Relaxed point defects in CuBiAg5Ta5Se4Te20Cs12 (F222)

Each is one defect in a periodic cell, named by the atoms that it adds and removes. Nearby atoms may have rearranged, and its site needn't be the most stable one. Unless it was free, the lattice is the bulk crystal's, which may come from another functional.

One Ag vacancy (Ag9Bi2Cs24Cu2Se8Ta10Te40, net moment 0.9 μB), relaxed in r2SCAN+rVV10:
95
Lattice="-12.8287 0 0 -28.8646 0 13.1175 3.2072 22.3171 0" pbc="T T T"
Cu -6.413 0.012 0.001
Bi -3.202 0.012 0.006
Ag -9.622 7.304 0.012
Ta -6.414 7.339 0
Ta 0.001 7.324 0
Ta -9.62 14.994 -0.001
Ta -3.206 14.992 -0.001
Cu -9.62 22.313 0.002
Se -14.343 1.345 1.47
Se -7.941 1.338 1.478
Te -14.282 5.775 1.537
Te -11.362 8.86 1.545
Te -4.931 8.88 1.522
Te -11.103 13.457 1.525
Te -4.688 13.453 1.523
Se -8.084 20.961 1.455
Se -1.678 20.997 1.48
Te -7.851 5.788 1.55
Te -8.181 16.542 1.554
Te -1.768 16.539 1.556
Cs -11.129 3.499 1.742
Cs -4.705 3.511 1.73
Cs -14.435 11.15 1.748
Cs -11.329 18.83 1.718
Cs -4.902 18.839 1.71
Cs -8.028 11.149 1.756
Cs -22.495 0.026 4.619
Cs -16.006 0.075 4.638
Cs -12.867 7.316 4.788
Cs -19.197 7.353 4.769
Cs -16.033 14.917 4.785
Cs -9.61 14.913 4.784
Te -19.159 2.12 4.99
Te -12.773 2.258 5.045
Te -22.569 5.195 5.01
Te -22.308 9.594 5.011
Te -15.895 9.608 5.01
Te -19.376 12.662 5.013
Te -12.963 12.672 5.011
Te -12.687 17.141 5.01
Te -19.1 17.154 5.007
Te -16.16 20.195 5.007
Te -9.748 20.184 5.006
Te -16.098 5.032 5.054
Ag -24.053 11.127 6.545
Ta -24.024 3.643 6.562
Ta -17.669 3.645 6.557
Ag -20.846 3.67 6.56
Ta -20.847 11.129 6.557
Ag -17.642 11.125 6.561
Ta -14.433 11.14 6.557
Ta -24.056 18.667 6.563
Ag -20.848 18.658 6.567
Ta -17.642 18.678 6.564
Ag -14.435 18.656 6.559
Te -22.532 2.118 8.128
Te -28.917 2.26 8.071
Te -25.598 5.027 8.064
Te -19.125 5.196 8.109
Te -25.795 9.61 8.102
Te -19.383 9.594 8.101
Te -28.735 12.667 8.103
Te -22.321 12.659 8.101
Te -22.595 17.137 8.112
Te -16.184 17.148 8.116
Te -25.535 20.184 8.121
Te -19.124 20.197 8.12
Cs -28.824 7.319 8.33
Cs -22.497 7.354 8.347
Cs -25.67 14.913 8.336
Cs -19.255 14.912 8.33
Cs -19.198 0.028 8.501
Cs -25.69 0.077 8.481
Cs -36.986 3.509 11.388
Cs -30.562 3.498 11.376
Cs -33.664 11.147 11.357
Cs -27.255 11.148 11.367
Cs -30.372 18.839 11.412
Cs -23.945 18.83 11.404
Se -33.749 1.338 11.643
Te -33.841 5.788 11.567
Te -27.41 5.776 11.58
Te -36.761 8.88 11.595
Te -30.33 8.86 11.573
Te -30.589 13.456 11.589
Te -24.176 13.456 11.591
Te -33.507 16.544 11.563
Te -27.093 16.547 11.564
Se -33.597 20.998 11.638
Se -27.348 1.345 11.652
Se -27.19 20.962 11.666
Bi -38.487 0.012 13.115
Ag -32.071 7.304 13.106
Ag -35.277 15.036 13.116
Ag -28.863 15.037 13.114
